Relaxed structures: KTaO3/CaHfO3 on SrTiO3(001)

Each layer is strained to the substrate's lattice, and an alloy is one ordered cell. In a superlattice, the layers' middles were held while the interfaces relaxed.

A superlattice of the two layers (Ca11Hf11K13O72Ta13), relaxed in r2SCAN:
120
Lattice="5.524 0 0 0 5.524 0 0 0 48.3601" pbc="T T T"
Ta 2.711 2.756 0.006
Hf 0.016 5.503 0.024
O 3.876 1.205 0.376
O 4.34 3.895 0.387
Ca 5.504 2.532 1.994
O 2.319 2.904 2.017
Ca 2.764 5.296 1.994
O 0.457 0.165 2.052
O 3.783 1.018 3.643
O 4.493 3.782 3.641
Hf 2.783 2.754 4.062
Hf 5.499 5.518 4.064
O 1.069 1.678 4.468
O 1.689 4.436 4.457
Ca 2.698 0.25 6.052
O 3.316 2.559 6.065
Ca 0.061 3.013 6.056
O 4.966 5.319 6.072
O 1.07 1.689 7.641
O 1.692 4.451 7.641
Hf 0 0 8.08
Hf 2.762 2.762 8.08
O 3.832 1.073 8.518
O 4.454 3.835 8.518
O 0.55 0.196 10.1
Ca 5.468 2.506 10.1
O 2.212 2.958 10.1
Ca 2.818 5.268 10.1
O 3.832 1.073 11.681
O 4.454 3.835 11.681
Hf 0 0 12.119
Hf 2.762 2.762 12.119
O 1.07 1.689 12.558
O 1.692 4.451 12.558
Ca 2.706 0.256 14.139
O 3.312 2.566 14.139
Ca 0.056 3.018 14.139
O 4.974 5.328 14.139
O 1.067 1.682 15.696
O 1.675 4.445 15.726
Hf 5.503 0.013 16.146
Hf 2.759 2.759 16.146
O 3.795 1.048 16.556
O 4.449 3.832 16.624
O 0.505 0.239 18.159
Ca 5.444 2.55 18.245
O 2.234 2.9 18.158
Ca 2.774 5.274 18.186
O 3.849 1.117 19.739
O 4.445 3.844 19.959
Hf 0.029 0.021 20.154
Hf 2.697 2.742 20.165
O 1.713 4.494 20.29
O 0.958 1.795 20.601
K 2.75 0.087 22.235
Ca 5.455 2.968 22.23
O 3.074 2.784 22.298
O 5.37 5.372 22.306
O 1.224 1.56 24.047
Ta 5.518 0.041 24.239
Ta 2.784 2.795 24.238
O 1.482 4.243 24.178
O 4.032 1.271 24.328
O 4.281 4.024 24.349
O 0.082 0.026 26.258
O 2.714 2.741 26.255
K 0.013 2.763 26.284
K 2.781 5.511 26.282
O 4.159 1.384 28.25
O 4.149 4.147 28.231
O 1.398 1.373 28.294
Ta 2.769 2.757 28.263
O 1.386 4.135 28.28
Ta 0.015 5.522 28.263
K 0.005 2.762 30.272
O 2.779 2.765 30.267
K 2.769 5.523 30.272
O 5.519 5.52 30.267
Ta 0 0 32.273
O 1.379 1.383 32.272
O 4.141 1.379 32.274
Ta 2.762 2.762 32.273
O 1.383 4.145 32.272
O 4.145 4.141 32.274
O 0.001 0 34.284
K 2.762 0 34.284
K 0 2.762 34.284
O 2.761 2.762 34.284
Ta 0 0 36.295
O 1.379 1.383 36.296
O 4.141 1.379 36.294
Ta 2.762 2.762 36.295
O 1.383 4.145 36.296
O 4.145 4.141 36.294
K 2.762 0 38.306
O 5.523 0 38.306
K 0 2.762 38.306
O 2.763 2.762 38.306
Ta 0.002 0.006 40.325
O 1.383 1.389 40.305
O 4.142 1.388 40.318
Ta 2.761 2.768 40.303
O 1.384 4.148 40.305
O 4.143 4.147 40.318
O 0.021 0.01 42.312
K 2.764 0.013 42.316
K 0.003 2.775 42.316
O 2.743 2.773 42.325
Ta 5.522 0.022 44.349
O 4.152 1.411 44.287
Ta 2.771 2.783 44.31
O 4.135 4.167 44.288
O 1.392 1.398 44.358
O 1.383 4.153 44.359
K 2.763 0.045 46.292
O 5.436 0.009 46.302
K 0.001 2.804 46.29
O 2.867 2.765 46.378
O 1.116 1.717 48.296
O 1.713 4.428 48.301
